Relaxed structures from a DFT study of interstitial N at the Lomer edge dislocation in Si (Fd-3m)

They can include metastable forms and reference structures, such as a clean host or a free molecule. Learned potentials proposed many of the starting structures, and made any amorphous part.

The defect in the dipole's cell (NSi560, charge +1), relaxed in r2SCAN:
561
Lattice="19.118 -19.3038 -1.9265 19.1181 19.3038 1.9234 0 0 15.3992" pbc="T T T"
Si 19.174 -17.249 -0.001
Si 21.194 -15.87 -0.002
Si 17.362 -15.845 -0.002
Si 15.869 -11.683 -0.001
Si 19.605 -11.749 -0.001
Si 23.453 -11.746 -0.003
Si 12.09 -11.57 0.009
Si 21.534 -10.36 -0.002
Si 25.439 -10.389 -0.003
Si 10.186 -10.267 -0.009
Si 14.02 -10.304 0.005
Si 17.763 -10.324 -0.002
Si 8.269 -6.454 -0.003
Si 12.112 -6.46 -0.002
Si 15.821 -6.306 0
Si 19.525 -6.202 -0.003
Si 23.391 -6.19 -0.006
Si 27.352 -6.066 -0.008
Si 31.282 -6.065 -0.011
Si 10.192 -5.225 -0.002
Si 6.486 -5.004 -0.002
Si 13.897 -5.013 0
Si 17.579 -4.814 0
Si 21.396 -4.821 -0.006
Si 25.288 -4.775 -0.012
Si 33.327 -4.743 -0.004
Si 29.323 -4.617 -0.019
Si 9.004 -1.233 -0.001
Si 11.386 -1.235 0
Si 5.402 -0.756 0
Si 14.984 -0.762 -0.001
Si 1.525 -0.701 0
Si 18.857 -0.713 -0.002
Si 22.727 -0.68 -0.003
Si 35.885 -0.664 -0.003
Si 26.674 -0.572 -0.008
Si 31.945 -0.548 -0.005
Si 18.817 -18.592 1.923
Si 17.543 -14.49 1.924
Si 21.369 -14.501 1.923
Si 19.503 -13.115 1.924
Si 23.377 -13.146 1.923
Si 15.793 -12.995 1.925
Si 10.184 -8.993 1.92
Si 14.034 -9.009 1.923
Si 17.768 -8.988 1.922
Si 21.539 -8.969 1.921
Si 25.442 -8.955 1.92
Si 29.312 -8.948 1.92
Si 8.256 -7.726 1.923
Si 12.119 -7.734 1.923
Si 15.882 -7.624 1.923
Si 19.618 -7.571 1.921
Si 23.463 -7.59 1.92
Si 27.373 -7.51 1.918
Si 10.194 -3.981 1.924
Si 6.58 -3.705 1.924
Si 13.809 -3.711 1.925
Si 17.399 -3.454 1.927
Si 21.221 -3.451 1.921
Si 25.179 -3.38 1.909
Si 33.452 -3.344 1.922
Si 29.341 -3.169 1.898
Si 8.506 -2.465 1.924
Si 11.885 -2.468 1.925
Si 4.978 -2.087 1.924
Si 15.413 -2.092 1.925
Si 19.216 -2.05 1.928
Si 23.074 -2.049 1.909
Si 27.12 -1.989 1.861
Si 35.551 -2.017 1.921
Si 31.553 -1.903 1.918
Si 7.932 1.897 1.924
Si 12.458 1.895 1.925
Si 3.921 2.023 1.925
Si 16.466 2.02 1.925
Si 20.322 2.049 1.924
Si 24.116 2.079 1.935
Si 34.492 2.097 1.922
Si 27.602 2.466 1.911
Si 30.969 2.476 1.93
Si 10.194 3.105 1.925
Si 6.032 3.34 1.924
Si 14.355 3.339 1.925
Si 18.305 3.437 1.926
Si 22.122 3.461 1.941
Si 25.69 3.719 1.909
Si 32.894 3.719 1.926
Si 29.281 3.99 1.921
Si 8.251 7.467 1.924
Si 12.133 7.469 1.924
Si 16.042 7.565 1.924
Si 19.863 7.6 1.902
Si 23.598 7.681 1.891
Si 27.366 7.789 1.898
Si 10.192 8.906 1.924
Si 14.059 8.92 1.925
Si 17.94 8.978 1.913
Si 21.703 9.025 1.91
Si 25.446 9.053 1.91
Si 23.674 13.017 1.92
Si 16.104 13.14 1.922
Si 19.966 13.125 1.921
Si 18.099 14.508 1.923
Si 21.918 14.505 1.922
Si 24.687 0.549 3.705
Si 19.14 -17.245 3.847
Si 21.175 -15.87 3.847
Si 17.315 -15.844 3.847
Si 15.871 -11.681 3.848
Si 19.607 -11.747 3.847
Si 23.454 -11.744 3.846
Si 12.098 -11.556 3.848
Si 21.536 -10.358 3.847
Si 25.44 -10.387 3.846
Si 10.183 -10.27 3.848
Si 14.028 -10.295 3.848
Si 17.765 -10.323 3.847
Si 8.268 -6.454 3.848
Si 12.111 -6.461 3.848
Si 15.82 -6.309 3.848
Si 19.525 -6.205 3.846
Si 23.394 -6.189 3.844
Si 27.354 -6.067 3.843
Si 31.279 -6.061 3.844
Si 10.192 -5.225 3.848
Si 6.486 -5.005 3.849
Si 13.897 -5.015 3.848
Si 17.578 -4.819 3.848
Si 21.397 -4.825 3.844
Si 25.295 -4.773 3.839
Si 33.326 -4.745 3.846
Si 29.319 -4.611 3.839
Si 9.006 -1.232 3.848
Si 11.391 -1.234 3.85
Si 5.399 -0.756 3.85
Si 26.767 -0.694 3.784
Si 35.869 -0.663 3.848
Si 31.913 -0.547 3.85
Si 7.538 0.549 3.849
Si 12.861 0.547 3.849
Si 3.585 0.671 3.849
Si 20.721 0.715 3.849
Si 34.049 0.762 3.844
Si 28.061 1.216 3.836
Si 10.194 4.565 3.849
Si 6.156 4.735 3.849
Si 14.23 4.736 3.849
Si 18.129 4.813 3.848
Si 21.887 4.901 3.809
Si 32.977 5.024 3.848
Si 25.586 5.119 3.761
Si 8.225 6.023 3.849
Si 12.159 6.024 3.85
Si 19.945 6.254 3.828
Si 23.644 6.387 3.814
Si 27.381 6.536 3.831
Si 21.714 10.347 3.844
Si 25.447 10.323 3.843
Si 14.059 10.357 3.847
Si 17.948 10.361 3.845
Si 16.027 11.739 3.847
Si 23.603 11.707 3.845
Si 12.13 11.799 3.845
Si 19.866 11.76 3.847
Si 18.278 15.877 3.849
Si 22.107 15.858 3.848
Si 20.294 17.26 3.848
Si 15.002 -0.757 3.852
Si 1.517 -0.701 3.85
Si 18.894 -0.7 3.859
Si 22.747 -0.712 3.852
Si 16.82 0.67 3.85
Si 30.443 1.245 3.853
Si 29.241 5.22 3.857
Si 16.118 6.164 3.851
Si 31.18 6.451 3.863
Si 18.817 -18.591 5.772
Si 17.544 -14.491 5.77
Si 21.37 -14.501 5.77
Si 19.503 -13.115 5.77
Si 23.378 -13.146 5.77
Si 15.793 -12.996 5.77
Si 10.185 -8.994 5.776
Si 14.034 -9.01 5.772
Si 17.769 -8.988 5.772
Si 21.54 -8.968 5.771
Si 25.443 -8.953 5.771
Si 29.312 -8.947 5.771
Si 8.256 -7.726 5.774
Si 12.12 -7.735 5.773
Si 15.882 -7.624 5.773
Si 19.619 -7.571 5.772
Si 23.464 -7.588 5.771
Si 27.374 -7.509 5.771
Si 10.194 -3.981 5.773
Si 6.581 -3.705 5.774
Si 13.808 -3.714 5.773
Si 17.397 -3.461 5.772
Si 21.222 -3.46 5.772
Si 25.181 -3.387 5.771
Si 33.451 -3.348 5.772
Si 29.331 -3.164 5.771
Si 8.507 -2.464 5.773
Si 11.885 -2.469 5.773
Si 4.978 -2.088 5.774
Si 15.413 -2.097 5.772
Si 19.217 -2.063 5.772
Si 23.08 -2.066 5.772
Si 27.103 -1.974 5.772
Si 35.548 -2.02 5.771
Si 31.549 -1.91 5.771
Si 24.741 1.598 5.772
Si 7.932 1.898 5.773
Si 12.483 1.898 5.773
Si 3.908 2.025 5.773
Si 16.536 2.034 5.772
Si 20.506 2.09 5.773
Si 34.417 2.105 5.77
Si 27.286 2.366 5.772
Si 30.83 2.515 5.771
Si 10.203 3.108 5.773
N 23.88 3.095 5.772
Si 6.027 3.34 5.773
Si 14.391 3.342 5.773
Si 18.403 3.45 5.773
Si 22.215 3.672 5.772
Si 32.801 3.73 5.77
Si 25.391 4.008 5.772
Si 29.037 3.954 5.771
Si 8.251 7.47 5.773
Si 12.132 7.472 5.773
Si 16.04 7.569 5.773
Si 19.867 7.594 5.772
Si 23.6 7.659 5.772
Si 27.361 7.785 5.772
Si 10.191 8.909 5.773
Si 14.056 8.925 5.773
Si 17.942 8.976 5.773
Si 21.71 9.016 5.772
Si 25.441 9.046 5.772
Si 23.674 13.016 5.772
Si 16.103 13.139 5.773
Si 19.966 13.124 5.773
Si 18.099 14.507 5.773
Si 21.917 14.504 5.773
Si 19.174 -17.249 7.696
Si 21.194 -15.869 7.696
Si 17.362 -15.845 7.696
Si 15.869 -11.684 7.695
Si 19.606 -11.748 7.695
Si 23.454 -11.745 7.695
Si 12.09 -11.571 7.686
Si 21.535 -10.359 7.695
Si 25.44 -10.387 7.696
Si 10.186 -10.268 7.705
Si 14.02 -10.306 7.69
Si 17.763 -10.325 7.696
Si 8.268 -6.454 7.7
Si 12.111 -6.462 7.699
Si 15.82 -6.309 7.697
Si 19.525 -6.205 7.698
Si 23.394 -6.189 7.699
Si 27.354 -6.067 7.7
Si 31.279 -6.061 7.699
Si 10.192 -5.226 7.698
Si 6.486 -5.005 7.699
Si 13.897 -5.015 7.697
Si 17.579 -4.819 7.697
Si 21.397 -4.825 7.699
Si 25.295 -4.773 7.703
Si 33.326 -4.745 7.698
Si 29.319 -4.611 7.704
Si 9.007 -1.23 7.697
Si 11.392 -1.232 7.696
Si 5.399 -0.755 7.697
Si 15.002 -0.757 7.693
Si 1.516 -0.7 7.697
Si 18.894 -0.701 7.687
Si 22.748 -0.711 7.692
Si 35.868 -0.662 7.693
Si 31.912 -0.547 7.693
Si 7.538 0.55 7.697
Si 12.862 0.548 7.697
Si 3.585 0.672 7.698
Si 16.821 0.67 7.694
Si 20.721 0.715 7.695
Si 34.049 0.763 7.697
Si 28.061 1.216 7.707
Si 30.443 1.246 7.69
Si 10.194 4.565 7.697
Si 6.156 4.735 7.697
Si 14.229 4.736 7.697
Si 18.128 4.813 7.697
Si 21.888 4.901 7.735
Si 32.978 5.023 7.694
Si 29.241 5.22 7.686
Si 8.225 6.023 7.697
Si 12.159 6.024 7.697
Si 16.117 6.165 7.696
Si 19.945 6.254 7.717
Si 23.644 6.386 7.73
Si 27.381 6.536 7.713
Si 31.18 6.45 7.679
Si 21.714 10.346 7.7
Si 25.447 10.323 7.701
Si 14.058 10.358 7.698
Si 17.948 10.36 7.701
Si 16.027 11.739 7.699
Si 23.603 11.707 7.699
Si 12.13 11.801 7.698
Si 19.866 11.76 7.699
Si 18.277 15.876 7.698
Si 22.107 15.857 7.698
Si 20.293 17.258 7.697
Si 26.768 -0.694 7.76
Si 24.688 0.549 7.838
Si 25.587 5.119 7.783
Si 18.83 -18.59 9.622
Si 17.556 -14.489 9.621
Si 21.376 -14.501 9.621
Si 19.511 -13.113 9.621
Si 23.381 -13.145 9.62
Si 15.804 -12.996 9.621
Si 10.188 -8.992 9.63
Si 14.032 -9.016 9.617
Si 17.768 -8.99 9.622
Si 21.538 -8.97 9.621
Si 25.442 -8.955 9.622
Si 29.312 -8.949 9.622
Si 8.259 -7.724 9.628
Si 12.122 -7.734 9.625
Si 15.879 -7.628 9.619
Si 19.617 -7.573 9.622
Si 23.462 -7.591 9.623
Si 27.373 -7.511 9.624
Si 10.196 -3.978 9.621
Si 6.581 -3.702 9.621
Si 13.81 -3.71 9.619
Si 17.398 -3.456 9.618
Si 21.221 -3.452 9.622
Si 25.179 -3.38 9.633
Si 33.451 -3.342 9.62
Si 29.341 -3.169 9.645
Si 8.507 -2.463 9.621
Si 11.886 -2.466 9.621
Si 4.978 -2.085 9.623
Si 15.414 -2.092 9.619
Si 19.215 -2.051 9.617
Si 23.075 -2.049 9.635
Si 35.55 -2.015 9.62
Si 31.552 -1.902 9.624
Si 7.932 1.897 9.622
Si 12.458 1.895 9.621
Si 3.921 2.024 9.622
Si 16.466 2.02 9.62
Si 20.322 2.05 9.621
Si 24.116 2.079 9.609
Si 34.492 2.097 9.619
Si 27.602 2.466 9.632
Si 30.97 2.476 9.614
Si 10.194 3.105 9.621
Si 6.032 3.34 9.622
Si 14.355 3.339 9.621
Si 18.305 3.437 9.619
Si 22.122 3.461 9.604
Si 25.691 3.719 9.635
Si 32.894 3.719 9.616
Si 29.282 3.99 9.623
Si 8.251 7.469 9.622
Si 12.132 7.47 9.622
Si 16.041 7.566 9.623
Si 19.863 7.599 9.643
Si 27.366 7.789 9.645
Si 10.191 8.908 9.622
Si 14.057 8.923 9.622
Si 17.939 8.978 9.632
Si 21.703 9.024 9.634
Si 25.446 9.052 9.634
Si 23.674 13.016 9.624
Si 16.103 13.139 9.625
Si 19.966 13.124 9.624
Si 18.099 14.507 9.623
Si 21.918 14.504 9.623
Si 27.12 -1.989 9.682
Si 23.598 7.68 9.653
Si 19.18 -17.248 11.547
Si 21.199 -15.869 11.546
Si 17.37 -15.843 11.547
Si 15.873 -11.684 11.548
Si 19.609 -11.748 11.546
Si 23.455 -11.746 11.546
Si 12.108 -11.555 11.548
Si 21.536 -10.36 11.546
Si 25.44 -10.389 11.546
Si 10.182 -10.282 11.548
Si 14.033 -10.293 11.548
Si 17.766 -10.325 11.548
Si 12.116 -6.456 11.546
Si 8.273 -6.446 11.547
Si 15.818 -6.313 11.545
Si 19.524 -6.203 11.546
Si 23.39 -6.191 11.549
Si 10.197 -5.22 11.547
Si 6.488 -5 11.547
Si 13.9 -5.01 11.546
Si 17.577 -4.819 11.544
Si 21.395 -4.822 11.549
Si 33.324 -4.74 11.546
Si 9.004 -1.233 11.547
Si 11.386 -1.236 11.547
Si 5.402 -0.755 11.548
Si 14.984 -0.762 11.546
Si 1.525 -0.702 11.548
Si 18.857 -0.713 11.546
Si 22.727 -0.68 11.547
Si 35.886 -0.664 11.545
Si 31.945 -0.548 11.547
Si 7.539 0.55 11.547
Si 12.849 0.548 11.547
Si 3.59 0.673 11.548
Si 16.794 0.668 11.546
Si 20.667 0.706 11.547
Si 24.535 0.751 11.547
Si 34.076 0.766 11.546
Si 30.49 1.244 11.546
Si 10.193 4.564 11.547
Si 6.159 4.735 11.547
Si 14.225 4.734 11.547
Si 18.12 4.806 11.546
Si 21.934 4.815 11.541
Si 32.993 5.022 11.543
Si 29.291 5.239 11.548
Si 8.226 6.022 11.547
Si 12.158 6.023 11.547
Si 16.116 6.163 11.546
Si 19.978 6.2 11.545
Si 23.669 6.327 11.549
Si 27.377 6.481 11.548
Si 31.212 6.472 11.545
Si 14.059 10.356 11.549
Si 18.277 15.88 11.545
Si 22.107 15.861 11.546
Si 20.293 17.262 11.546
Si 27.351 -6.067 11.551
Si 31.281 -6.065 11.554
Si 25.288 -4.775 11.555
Si 29.323 -4.618 11.561
Si 26.674 -0.572 11.551
Si 28.111 1.231 11.552
Si 25.592 5.034 11.552
Si 25.449 10.327 11.559
Si 17.946 10.361 11.556
Si 21.713 10.351 11.557
Si 16.026 11.739 11.552
Si 23.604 11.709 11.552
Si 12.13 11.798 11.55
Si 19.864 11.763 11.552
Si 18.83 -18.59 13.472
Si 17.556 -14.489 13.473
Si 21.376 -14.501 13.472
Si 19.511 -13.114 13.472
Si 23.381 -13.146 13.471
Si 15.804 -12.996 13.474
Si 10.189 -8.991 13.466
Si 14.033 -9.014 13.478
Si 17.768 -8.988 13.472
Si 21.536 -8.971 13.472
Si 25.441 -8.957 13.471
Si 29.313 -8.951 13.471
Si 8.259 -7.723 13.468
Si 12.123 -7.732 13.47
Si 15.881 -7.624 13.476
Si 19.618 -7.571 13.472
Si 23.46 -7.594 13.471
Si 27.373 -7.515 13.471
Si 10.194 -3.979 13.473
Si 6.58 -3.703 13.473
Si 13.806 -3.713 13.473
Si 17.39 -3.463 13.471
Si 21.217 -3.447 13.471
Si 25.165 -3.366 13.471
Si 33.452 -3.344 13.471
Si 29.316 -3.138 13.471
Si 8.505 -2.464 13.473
Si 11.884 -2.467 13.473
Si 4.979 -2.086 13.474
Si 15.407 -2.094 13.472
Si 19.203 -2.059 13.471
Si 23.064 -2.037 13.472
Si 35.553 -2.016 13.471
Si 27.062 -1.922 13.471
Si 31.555 -1.902 13.471
Si 7.932 1.897 13.473
Si 12.453 1.895 13.473
Si 3.924 2.023 13.473
Si 16.458 2.02 13.472
Si 20.314 2.052 13.472
Si 24.103 2.092 13.472
Si 34.502 2.1 13.47
Si 27.607 2.473 13.471
Si 30.987 2.479 13.471
Si 10.192 3.105 13.473
Si 6.033 3.34 13.472
Si 14.35 3.339 13.473
Si 18.298 3.436 13.472
Si 22.119 3.462 13.472
Si 25.69 3.724 13.472
Si 32.906 3.724 13.471
Si 29.294 3.989 13.471
Si 8.252 7.467 13.473
Si 12.133 7.468 13.473
Si 16.042 7.563 13.472
Si 19.882 7.566 13.472
Si 23.603 7.641 13.472
Si 27.366 7.759 13.472
Si 10.192 8.906 13.473
Si 14.06 8.92 13.472
Si 17.953 8.959 13.473
Si 21.714 9.002 13.472
Si 25.447 9.027 13.472
Si 23.673 13.024 13.471
Si 16.1 13.145 13.472
Si 19.963 13.133 13.472
Si 18.096 14.512 13.471
Si 21.916 14.51 13.471
Si 7.539 0.55 15.398
Si 12.849 0.548 15.398
Si 3.59 0.673 15.399
Si 16.794 0.668 15.398
Si 20.667 0.706 15.396
Si 24.535 0.751 15.396
Si 34.076 0.766 15.395
Si 28.111 1.231 15.39
Si 30.491 1.244 15.397
Si 10.193 4.563 15.398
Si 6.159 4.734 15.398
Si 14.225 4.734 15.399
Si 18.12 4.806 15.398
Si 21.934 4.815 15.403
Si 25.592 5.034 15.391
Si 32.993 5.021 15.399
Si 29.291 5.239 15.395
Si 8.226 6.022 15.398
Si 12.158 6.023 15.398
Si 16.115 6.163 15.398
Si 19.978 6.2 15.4
Si 23.669 6.327 15.394
Si 27.377 6.481 15.395
Si 31.212 6.472 15.397
Si 25.45 10.328 15.385
Si 14.063 10.351 15.397
Si 17.947 10.363 15.389
Si 21.713 10.352 15.386
Si 16.026 11.74 15.393
Si 23.604 11.71 15.391
Si 12.136 11.789 15.398
Si 19.864 11.764 15.392
Si 18.279 15.878 15.398
Si 22.108 15.861 15.398
Si 20.295 17.262 15.397
